Relaxed point defects in Ag2CdSiTe4 (I-4)

Each is one defect in a periodic cell, named by the atoms that it adds and removes. Nearby atoms may have rearranged, and its site needn't be the most stable one. Unless it was free, the lattice is the bulk crystal's, which may come from another functional.

Ag in place of one Cd atom (Ag25Cd11Si12Te48, charge -1), relaxed in r2SCAN:
96
Lattice="-9.612 -9.612 -6.1578 9.612 -9.612 -6.1578 6.408 -6.408 12.3156" pbc="T T T"
Te 1.696 -17.779 -10.673
Ag -0.036 -16.052 -9.208
Te 1.71 -20.694 -7.771
Te -4.656 -14.324 -7.79
Te 1.756 -14.34 -7.796
Ag -3.178 -16.041 -6.182
Cd 0.003 -12.836 -6.16
Ag 3.202 -9.62 -6.158
Ag 3.183 -16.051 -6.123
Cd 6.407 -12.802 -6.143
Ag 9.6 -9.612 -6.149
Te 1.461 -17.516 -4.558
Te 4.883 -20.983 -4.532
Te -1.501 -14.577 -4.516
Te 4.898 -14.568 -4.528
Te -4.892 -11.073 -4.527
Te 1.504 -11.073 -4.518
Te 7.902 -11.059 -4.507
Te -1.516 -8.156 -4.517
Te 4.888 -8.154 -4.538
Ag 3.187 -19.2 -3.109
Si 0.043 -16.04 -3.104
Si 6.401 -16.012 -3.074
Ag -3.202 -12.833 -3.082
Ag 3.218 -12.808 -3.072
Ag 9.623 -12.805 -3.059
Si -6.434 -9.658 -3.065
Si -0.004 -9.615 -3.083
Si 6.418 -9.565 -3.063
Ag -3.221 -6.419 -3.061
Ag 3.203 -6.405 -3.08
Te 4.948 -23.936 -1.64
Te -1.444 -17.517 -1.647
Te 4.957 -17.533 -1.641
Te 1.462 -14.509 -1.638
Te 7.85 -14.509 -1.631
Te -1.457 -11.118 -1.637
Te 4.963 -11.108 -1.644
Te 7.89 -8.156 -1.601
Te -4.97 -8.124 -1.641
Te 1.449 -8.11 -1.637
Te -1.463 -4.704 -1.636
Ag 6.404 -19.234 -0.001
Cd 3.202 -16.021 -0.009
Cd 9.606 -16.013 -0.001
Ag 0.002 -12.821 -0.002
Ag 6.411 -12.795 0.031
Ag 12.778 -12.799 -0.038
Cd -3.22 -9.613 -0.005
Cd 3.218 -9.612 -0.003
Ag 9.605 -9.626 -0.003
Ag -0.009 -6.407 0.004
Cd 3.202 -3.208 -0.001
Te 4.71 -20.683 1.642
Te 1.687 -17.769 1.632
Te 8.1 -17.775 1.633
Te -1.703 -14.274 1.632
Te 4.704 -14.273 1.641
Te 11.108 -14.266 1.64
Te 1.693 -11.359 1.636
Te 8.134 -11.336 1.598
Te -1.705 -7.864 1.645
Te 4.725 -7.863 1.64
Te 1.69 -4.956 1.639
Si 3.194 -19.229 3.071
Si 9.601 -19.232 3.081
Ag -0.01 -16.022 3.082
Ag 6.407 -16.024 3.081
Ag 12.795 -16.014 3.075
Si -3.22 -12.819 3.066
Si 3.197 -12.818 3.078
Si 9.562 -12.802 3.05
Ag -0.007 -9.615 3.085
Ag 6.437 -9.638 3.063
Si 3.206 -6.414 3.069
Te 4.66 -17.735 4.515
Te 11.058 -17.729 4.52
Te 1.743 -14.32 4.525
Te 8.157 -14.333 4.527
Te -1.759 -11.325 4.516
Te 4.65 -11.312 4.518
Te 11.059 -11.328 4.499
Te 1.749 -7.913 4.522
Te 4.647 -4.913 4.524
Cd 12.798 -12.807 6.142
Ag 9.615 -9.623 6.142
Cd 6.413 -6.421 6.136
Ag 3.205 -16.026 6.152
Cd -0.022 -12.834 6.169
Cd 6.403 -12.821 6.15
Ag 3.195 -9.618 6.164
Te 1.498 -11.075 7.799
Te 7.91 -11.065 7.793
Te 4.891 -8.15 7.794
Si 6.397 -9.611 9.231
Te 7.849 -8.112 10.682
